Relaxed crystal structures

In3AlO6 (R-3), relaxed in r2SCAN:
{"group": "R-3", "cell": {"a": 8.851, "c": 10.46}, "sites": [["In", "18f", 0.0422, 0.267, 0.2066], ["Al", "3a", 0, 0, 0], ["Al", "3b", 0, 0, 0.5], ["O", "18f", 0.0246, 0.1979, 0.4031], ["O", "18f", 0.1829, 0.1564, 0.1123]]}

In3AlO6 (Pnma), relaxed in r2SCAN:
{"group": "Pbnm", "cell": {"a": 4.988, "b": 10.937, "c": 9.282}, "sites": [["In", "8d", 0.9861, 0.628, 0.4327], ["In", "4c", 0.9819, 0.9126, 0.25], ["Al", "4c", 0.426, 0.7218, 0.25], ["O", "4c", 0.7749, 0.72, 0.25], ["O", "4c", 0.2734, 0.5752, 0.25], ["O", "8d", 0.2507, 0.7909, 0.1035], ["O", "8d", 0.7266, 0.9637, 0.0836]]}

In3AlO6 (Pna21), relaxed in r2SCAN:
{"group": "Pna2_1", "cell": {"a": 5.442, "b": 9.246, "c": 9.897}, "sites": [["In", "4a", 0.6865, 0.8395, 0], ["In", "4a", 0.1752, 0.3512, 0.782], ["Al", "4a", 0.8451, 0.6616, 0.7045], ["In", "4a", 0.668, 0.458, 1.0098], ["O", "4a", 0.3499, 0.8452, 0.885], ["O", "4a", 0.0042, 0.5054, 0.6363], ["O", "4a", 0.534, 0.6892, 0.6508], ["O", "4a", 0.5377, 0.6712, 0.1223], ["O", "4a", 0.8392, 0.3251, 0.8741], ["O", "4a", 0.3596, 0.5023, 0.8957]]}

Cd2AlSbO6 (P21/c), relaxed in r2SCAN:
{"group": "P2_1/n", "cell": {"a": 5.305, "b": 5.391, "c": 7.6, "beta": 89.77}, "sites": [["Cd", "4e", 0.9902, 0.0379, 0.2491], ["Al", "2c", 0, 0.5, 0], ["Sb", "2b", 0.5, 0, 0], ["O", "4e", 0.0942, 0.4696, 0.2463], ["O", "4e", 0.7087, 0.2969, 0.0498], ["O", "4e", 0.7003, 0.2888, 0.4508]]}

In3AlO6 (Ia-3), relaxed in r2SCAN:
{"group": "Ia-3", "cell": {"a": 9.844}, "sites": [["Al", "8b", 0.25, 0.25, 0.25], ["In", "24d", 0.4633, 0, 0.25], ["O", "48e", 0.3799, 0.1673, 0.3777]]}

In2GaAlO6 (P-6m2), relaxed in r2SCAN:
{"group": "P-6m2", "cell": {"a": 3.287, "c": 11.958}, "sites": [["In", "2g", 0, 0, 0.2459], ["Al", "1c", "1/3", "2/3", 0], ["Ga", "1f", "2/3", "1/3", 0.5], ["O", "1a", 0, 0, 0], ["O", "1b", 0, 0, 0.5], ["O", "2h", "1/3", "2/3", 0.1563], ["O", "2i", "2/3", "1/3", 0.3354]]}

In2GaAlO6 (Cm), relaxed in r2SCAN:
{"group": "Cm", "cell": {"a": 12.917, "b": 3.194, "c": 5.968, "beta": 101.51}, "sites": [["Ga", "2a", 0.0905, 0, 0.7946], ["Al", "2a", 0.9114, 0, 0.2107], ["In", "2a", 0.3476, 0, 0.6909], ["In", "2a", 0.6532, 0, 0.314], ["O", "2a", 0.1597, 0, 0.0907], ["O", "2a", 0.8473, 0, 0.9216], ["O", "2a", 0.173, 0, 0.5721], ["O", "2a", 0.832, 0, 0.4263], ["O", "2a", 0.4799, 0, 0.2509], ["O", "2a", 0.517, 0, 0.7456]]}

In3AlO6 (Cm), relaxed in r2SCAN:
{"group": "Cm", "cell": {"a": 13.035, "b": 3.273, "c": 6.093, "beta": 98.93}, "sites": [["In", "2a", 0.0905, 0, 0.7946], ["Al", "2a", 0.9184, 0, 0.172], ["In", "2a", 0.3524, 0, 0.6518], ["In", "2a", 0.6616, 0, 0.3107], ["O", "2a", 0.1727, 0, 0.0983], ["O", "2a", 0.8623, 0, 0.8854], ["O", "2a", 0.1866, 0, 0.551], ["O", "2a", 0.8403, 0, 0.3913], ["O", "2a", 0.4874, 0, 0.1981], ["O", "2a", 0.5139, 0, 0.6682]]}

In2GaAlO6 (Pna21), relaxed in r2SCAN:
{"group": "Pna2_1", "cell": {"a": 5.335, "b": 8.989, "c": 9.746}, "sites": [["Ga", "4a", 0.6731, 0.8317, 0], ["In", "4a", 0.164, 0.3526, 0.7862], ["Al", "4a", 0.8486, 0.6612, 0.7109], ["In", "4a", 0.6546, 0.468, 1.0157], ["O", "4a", 0.3545, 0.836, 0.8961], ["O", "4a", -0.0004, 0.5011, 0.6378], ["O", "4a", 0.5341, 0.6844, 0.6578], ["O", "4a", 0.5342, 0.6842, 0.1207], ["O", "4a", 0.8209, 0.3277, 0.8804], ["O", "4a", 0.3294, 0.5169, 0.9073]]}

In2GaAlO6 (P-1), relaxed in r2SCAN:
{"group": "P-1", "cell": {"a": 6.648, "b": 6.39, "c": 5.967, "alpha": 90, "beta": 101.21, "gamma": 76.09}, "sites": [["Ga", "2i", 0.176, 0.956, 0.7908], ["Al", "2i", 0.1814, 0.4547, 0.792], ["In", "2i", 0.6943, 0.8237, 0.6879], ["In", "2i", 0.6944, 0.3291, 0.6898], ["O", "2i", 0.312, 0.9226, 0.0888], ["O", "2i", 0.3122, 0.4213, 0.0797], ["O", "2i", 0.3414, 0.9137, 0.5684], ["O", "2i", 0.3406, 0.4158, 0.5772], ["O", "2i", 0.963, 0.7506, 0.2531], ["O", "2i", 0.9631, 0.2678, 0.2519]]}
